Relaxed structures from a DFT study of CH3CCHC adsorbed on Co(0001)

They can include metastable forms and reference structures, such as a clean host or a free molecule. Learned potentials proposed many of the starting structures, and made any amorphous part.

A slab (C4Co64H4, net moment 101.9 μB), relaxed in rev-vdW-DF2 with the first 32 atoms held:
72
Lattice="9.913 0 0 -4.9565 8.5849 0 0 0 22.5" pbc="T T F"
Co 0 1.431 6
Co 2.478 1.431 6
Co 4.957 1.431 6
Co 7.435 1.431 6
Co -1.239 3.577 6
Co 1.239 3.577 6
Co 3.717 3.577 6
Co 6.196 3.577 6
Co -2.478 5.723 6
Co 0 5.723 6
Co 2.478 5.723 6
Co 4.957 5.723 6
Co -3.717 7.87 6
Co -1.239 7.87 6
Co 1.239 7.87 6
Co 3.717 7.87 6
Co 1.239 0.715 8.001
Co 3.717 0.715 8.001
Co 6.196 0.715 8.001
Co 8.674 0.715 8.001
Co 0 2.862 8.001
Co 2.478 2.862 8.001
Co 4.957 2.862 8.001
Co 7.435 2.862 8.001
Co -1.239 5.008 8.001
Co 1.239 5.008 8.001
Co 3.717 5.008 8.001
Co 6.196 5.008 8.001
Co -2.478 7.154 8.001
Co 0 7.154 8.001
Co 2.478 7.154 8.001
Co 4.957 7.154 8.001
Co -0.002 1.423 10.036
Co 2.479 1.426 10.038
Co 4.96 1.426 10.037
Co -1.238 3.572 10.038
Co 1.246 3.572 10.036
Co 3.724 3.573 10.032
Co 6.208 3.571 10.047
Co -2.472 5.725 10.03
Co 0.013 5.723 10.03
Co 2.474 5.707 10.02
Co 4.959 5.723 10.031
Co -3.709 7.868 10.034
Co -1.228 7.868 10.037
Co 1.244 7.874 10.034
Co 3.723 7.885 10.041
Co 7.444 1.422 10.076
Co 1.225 0.707 11.981
Co 3.691 0.721 11.971
Co 0.027 2.863 11.954
Co 2.487 2.857 11.977
Co 4.936 2.887 11.967
Co 7.453 2.882 12.021
Co -1.228 5.02 11.954
Co 1.245 4.983 11.982
Co 3.726 5.007 11.971
Co 6.199 5.02 11.966
Co -0.033 7.115 12.039
Co 2.542 7.097 11.976
Co -2.465 7.155 11.975
Co 4.963 7.159 11.971
Co 8.692 0.711 12.094
Co 6.164 0.797 12.053
C 1.273 7.773 13.136
C 7.552 1.158 13.621
C 6.552 0.232 14.041
H 7.935 3.296 14.088
C 7.841 2.299 14.577
H 5.953 0.422 14.946
H -1.094 2.131 15.057
H 7.061 2.387 15.353

A slab (C4Co64H4, net moment 101.9 μB), relaxed in rev-vdW-DF2 with the first 32 atoms held:
72
Lattice="9.913 0 0 -4.9565 8.5849 0 0 0 22.5" pbc="T T F"
Co 0 1.431 6
Co 2.478 1.431 6
Co 4.957 1.431 6
Co 7.435 1.431 6
Co -1.239 3.577 6
Co 1.239 3.577 6
Co 3.717 3.577 6
Co 6.196 3.577 6
Co -2.478 5.723 6
Co 0 5.723 6
Co 2.478 5.723 6
Co 4.957 5.723 6
Co -3.717 7.87 6
Co -1.239 7.87 6
Co 1.239 7.87 6
Co 3.717 7.87 6
Co 1.239 0.715 8.001
Co 3.717 0.715 8.001
Co 6.196 0.715 8.001
Co 8.674 0.715 8.001
Co 0 2.862 8.001
Co 2.478 2.862 8.001
Co 4.957 2.862 8.001
Co 7.435 2.862 8.001
Co -1.239 5.008 8.001
Co 1.239 5.008 8.001
Co 3.717 5.008 8.001
Co 6.196 5.008 8.001
Co -2.478 7.154 8.001
Co 0 7.154 8.001
Co 2.478 7.154 8.001
Co 4.957 7.154 8.001
Co 2.467 1.419 10.041
Co 4.957 1.43 10.031
Co 7.445 1.423 10.047
Co -1.234 3.577 10.036
Co 1.237 3.571 10.034
Co 3.729 3.589 10.02
Co 6.202 3.573 10.032
Co -2.474 5.725 10.038
Co 0.007 5.715 10.037
Co 2.484 5.713 10.03
Co 4.965 5.72 10.036
Co -3.712 7.876 10.036
Co -1.234 7.864 10.034
Co 1.241 7.863 10.03
Co 3.722 7.871 10.038
Co 0.011 1.427 10.076
Co 3.716 0.708 11.971
Co 6.185 0.707 11.966
Co 8.664 0.69 12.022
Co -0.087 2.85 12.05
Co 2.558 2.835 11.977
Co 4.962 2.855 11.971
Co 7.401 2.867 11.966
Co -1.258 5.029 11.971
Co 3.741 5.015 11.982
Co 6.204 5.003 11.978
Co 1.256 5.056 12.04
Co 0.005 7.142 11.975
Co 2.472 7.139 11.954
Co 4.969 7.13 11.954
Co -2.478 7.171 11.981
Co 1.251 0.701 12.093
C 1.337 3.595 13.137
C 0.286 1.465 13.617
C 0.587 2.795 14.038
H 8.529 0.072 14.073
C 9.342 0.653 14.568
H 0.117 3.221 14.938
H 5.009 8.472 15.058
H 8.87 1.291 15.335

A slab (C4Co64H4, net moment 101.7 μB), relaxed in rev-vdW-DF2 with the first 32 atoms held:
72
Lattice="9.913 0 0 -4.9565 8.5849 0 0 0 22.5" pbc="T T F"
Co 0 1.431 6
Co 2.478 1.431 6
Co 4.957 1.431 6
Co 7.435 1.431 6
Co -1.239 3.577 6
Co 1.239 3.577 6
Co 3.717 3.577 6
Co 6.196 3.577 6
Co -2.478 5.723 6
Co 0 5.723 6
Co 2.478 5.723 6
Co 4.957 5.723 6
Co -3.717 7.87 6
Co -1.239 7.87 6
Co 1.239 7.87 6
Co 3.717 7.87 6
Co 1.239 0.715 8.001
Co 3.717 0.715 8.001
Co 6.196 0.715 8.001
Co 8.674 0.715 8.001
Co 0 2.862 8.001
Co 2.478 2.862 8.001
Co 4.957 2.862 8.001
Co 7.435 2.862 8.001
Co -1.239 5.008 8.001
Co 1.239 5.008 8.001
Co 3.717 5.008 8.001
Co 6.196 5.008 8.001
Co -2.478 7.154 8.001
Co 0 7.154 8.001
Co 2.478 7.154 8.001
Co 4.957 7.154 8.001
Co 0.024 1.417 10.041
Co 2.476 1.423 10.034
Co 4.961 1.431 10.037
Co 7.426 1.426 10.021
Co -1.232 3.568 10.031
Co 1.246 3.576 10.034
Co 3.72 3.57 10.036
Co 6.202 3.576 10.03
Co -2.47 5.727 10.045
Co 0.011 5.719 10.029
Co 2.49 5.726 10.035
Co 4.96 5.72 10.035
Co -1.235 7.866 10.039
Co 1.251 7.872 10.032
Co 3.729 7.864 10.035
Co -3.713 7.872 10.075
Co 3.738 0.732 11.956
Co 6.182 0.727 11.983
Co 8.664 0.798 11.977
Co 2.467 2.845 11.978
Co 0.012 2.858 11.971
Co 4.961 2.865 11.976
Co 7.442 2.864 11.972
Co -1.22 4.997 11.965
Co 1.253 5.012 11.972
Co 3.713 4.974 11.968
Co 6.213 4.972 11.963
Co 2.433 7.134 12.039
Co -2.448 7.153 12.022
Co 0.02 7.15 11.956
Co 1.252 0.726 12.093
Co 5.008 7.077 12.051
C 3.651 7.948 13.135
C -3.889 8.086 13.61
H -1.848 7.32 14.046
C 4.718 7.698 14.037
C -2.756 7.732 14.551
H 4.58 7.082 14.938
H 2.556 0.062 15.054
H -3.069 6.993 15.308

A slab (C4Co64H4, net moment 102 μB), relaxed in rev-vdW-DF2 with the first 32 atoms held:
72
Lattice="9.913 0 0 -4.9565 8.5849 0 0 0 22.5" pbc="T T F"
Co 0 1.431 6
Co 2.478 1.431 6
Co 4.957 1.431 6
Co 7.435 1.431 6
Co -1.239 3.577 6
Co 1.239 3.577 6
Co 3.717 3.577 6
Co 6.196 3.577 6
Co -2.478 5.723 6
Co 0 5.723 6
Co 2.478 5.723 6
Co 4.957 5.723 6
Co -3.717 7.87 6
Co -1.239 7.87 6
Co 1.239 7.87 6
Co 3.717 7.87 6
Co 1.239 0.715 8.001
Co 3.717 0.715 8.001
Co 6.196 0.715 8.001
Co 8.674 0.715 8.001
Co 0 2.862 8.001
Co 2.478 2.862 8.001
Co 4.957 2.862 8.001
Co 7.435 2.862 8.001
Co -1.239 5.008 8.001
Co 1.239 5.008 8.001
Co 3.717 5.008 8.001
Co 6.196 5.008 8.001
Co -2.478 7.154 8.001
Co 0 7.154 8.001
Co 2.478 7.154 8.001
Co 4.957 7.154 8.001
Co 0.001 1.436 10.029
Co 2.488 1.432 10.036
Co 4.954 1.428 10.043
Co 7.435 1.43 10.033
Co -1.221 3.573 10.048
Co 3.752 3.582 10.014
Co 6.215 3.577 10.035
Co -2.467 5.725 10.037
Co 0.012 5.721 10.043
Co 2.478 5.708 10.046
Co 4.97 5.73 10.029
Co -3.704 7.867 10.03
Co -1.234 7.877 10.044
Co 1.245 7.868 10.028
Co 3.722 7.864 10.03
Co 1.233 3.567 10.06
Co 1.161 0.684 11.991
Co 6.184 0.711 11.97
Co 8.642 0.702 11.963
Co 4.998 2.876 11.969
Co 7.447 2.854 11.98
Co 2.579 2.98 11.988
Co -1.249 5.014 11.967
Co 3.758 5.044 11.967
Co 6.207 5.009 11.974
Co -2.473 7.139 11.979
Co 2.47 7.143 11.965
Co 0.001 7.153 11.961
Co 4.955 7.159 11.969
Co 3.735 0.705 12.076
Co -0.055 2.832 12.1
Co 1.25 4.974 12.054
C 2.43 1.442 13.12
C 1.14 3.511 13.482
C 1.351 2.086 13.804
H 0.63 5.423 14.455
C 0.922 4.39 14.7
H 0.952 1.708 14.76
H 0.119 3.953 15.322
H 1.845 4.428 15.302

A slab (C4Co64H4, net moment 101.7 μB), relaxed in rev-vdW-DF2 with the first 32 atoms held:
72
Lattice="9.913 0 0 -4.9565 8.5849 0 0 0 22.5" pbc="T T F"
Co 0 1.431 6
Co 2.478 1.431 6
Co 4.957 1.431 6
Co 7.435 1.431 6
Co -1.239 3.577 6
Co 1.239 3.577 6
Co 3.717 3.577 6
Co 6.196 3.577 6
Co -2.478 5.723 6
Co 0 5.723 6
Co 2.478 5.723 6
Co 4.957 5.723 6
Co -3.717 7.87 6
Co -1.239 7.87 6
Co 1.239 7.87 6
Co 3.717 7.87 6
Co 1.239 0.715 8.001
Co 3.717 0.715 8.001
Co 6.196 0.715 8.001
Co 8.674 0.715 8.001
Co 0 2.862 8.001
Co 2.478 2.862 8.001
Co 4.957 2.862 8.001
Co 7.435 2.862 8.001
Co -1.239 5.008 8.001
Co 1.239 5.008 8.001
Co 3.717 5.008 8.001
Co 6.196 5.008 8.001
Co -2.478 7.154 8.001
Co 0 7.154 8.001
Co 2.478 7.154 8.001
Co 4.957 7.154 8.001
Co 0.007 1.433 10.045
Co 4.971 1.443 9.995
Co 7.439 1.427 10.034
Co -1.232 3.57 10.046
Co 3.718 3.564 10.023
Co 6.199 3.578 10.04
Co -2.479 5.718 10.016
Co 0.004 5.715 10.02
Co 2.488 5.717 10.029
Co 4.96 5.717 10.035
Co -1.237 7.856 10.032
Co 1.244 7.867 10.028
Co 3.724 7.867 10.027
Co 2.48 1.437 10.069
Co 1.251 3.563 10.053
Co -3.71 7.869 10.054
Co 1.252 5.031 11.948
Co 3.778 0.684 11.986
Co 6.19 0.71 11.967
Co 8.636 0.702 11.966
Co 4.935 2.845 11.962
Co -0.014 2.885 12.012
Co 7.415 2.861 11.972
Co -1.249 5.025 11.957
Co 3.708 4.979 11.972
Co 6.193 5.017 11.974
Co 0.023 7.137 11.974
Co 4.936 7.129 11.976
Co 2.484 7.15 11.966
Co 1.152 0.709 12.07
Co 2.461 2.868 12.091
Co -2.455 7.129 12.062
C -2.383 8.572 13.2
C 1.516 2.125 13.627
H -0.154 3.532 14.048
C 1.809 0.8 14.07
C 0.655 2.955 14.559
H 1.326 0.391 14.97
H 1.28 3.725 15.043
H 0.172 2.333 15.332
